Relaxed crystal structures

YMgScO4 (Pnma), relaxed in r2SCAN:
{"group": "Pnma", "cell": {"a": 9.356, "b": 3.122, "c": 10.852}, "sites": [["Y", "4c", 0.2507, 0.25, 0.1549], ["Mg", "4c", 0.0663, 0.25, 0.3908], ["Sc", "4c", 0.0823, 0.25, 0.8891], ["O", "4c", 0.0922, 0.25, 0.5776], ["O", "4c", 0.2867, 0.25, 0.8153], ["O", "4c", 0.3745, 0.25, 0.529], ["O", "4c", 0.4788, 0.25, 0.2838]]}

SrYScO4 (Pnma), relaxed in r2SCAN:
{"group": "Pnma", "cell": {"a": 9.779, "b": 3.3, "c": 11.675}, "sites": [["Sr", "4c", 0.2486, 0.25, 0.1497], ["Y", "4c", 0.0847, 0.25, 0.3878], ["Sc", "4c", 0.0695, 0.25, 0.893], ["O", "4c", 0.0735, 0.25, 0.5792], ["O", "4c", 0.2735, 0.25, 0.8284], ["O", "4c", 0.3793, 0.25, 0.5154], ["O", "4c", 0.4912, 0.25, 0.2925]]}

BaYScO4 (Pnma), relaxed in r2SCAN:
{"group": "Pnma", "cell": {"a": 10.172, "b": 3.348, "c": 11.865}, "sites": [["Ba", "4c", 0.2475, 0.25, 0.1502], ["Y", "4c", 0.0791, 0.25, 0.3882], ["Sc", "4c", 0.0717, 0.25, 0.896], ["O", "4c", 0.0692, 0.25, 0.5759], ["O", "4c", 0.2771, 0.25, 0.8461], ["O", "4c", 0.3899, 0.25, 0.5157], ["O", "4c", 0.4837, 0.25, 0.2915]]}

SrYScO4 (Pnma), relaxed in r2SCAN:
{"group": "Pnma", "cell": {"a": 9.984, "b": 3.302, "c": 11.57}, "sites": [["Sr", "4c", 0.2438, 0.25, 0.1527], ["Sc", "4c", 0.0627, 0.25, 0.3906], ["Y", "4c", 0.0865, 0.25, 0.8899], ["O", "4c", 0.0762, 0.25, 0.5702], ["O", "4c", 0.3063, 0.25, 0.836], ["O", "4c", 0.3794, 0.25, 0.5263], ["O", "4c", 0.4704, 0.25, 0.2732]]}

LaYMgO4 (Pnma), relaxed in r2SCAN:
{"group": "Pnma", "cell": {"a": 9.291, "b": 3.371, "c": 11.687}, "sites": [["La", "4c", 0.2507, 0.25, 0.1475], ["Y", "4c", 0.1078, 0.25, 0.3927], ["Mg", "4c", 0.0583, 0.25, 0.8875], ["O", "4c", 0.0629, 0.25, 0.5826], ["O", "4c", 0.2616, 0.25, 0.8177], ["O", "4c", 0.3572, 0.25, 0.5174], ["O", "4c", 0.5088, 0.25, 0.2893]]}

SrLaYO4 (Pnma), relaxed in r2SCAN:
{"group": "Pnma", "cell": {"a": 10.054, "b": 3.523, "c": 12.261}, "sites": [["Sr", "4c", 0.2574, 0.25, 0.1477], ["La", "4c", 0.102, 0.25, 0.3903], ["Y", "4c", 0.0609, 0.25, 0.8865], ["O", "4c", 0.0671, 0.25, 0.5839], ["O", "4c", 0.2623, 0.25, 0.8093], ["O", "4c", 0.3652, 0.25, 0.5076], ["O", "4c", 0.512, 0.25, 0.2939]]}
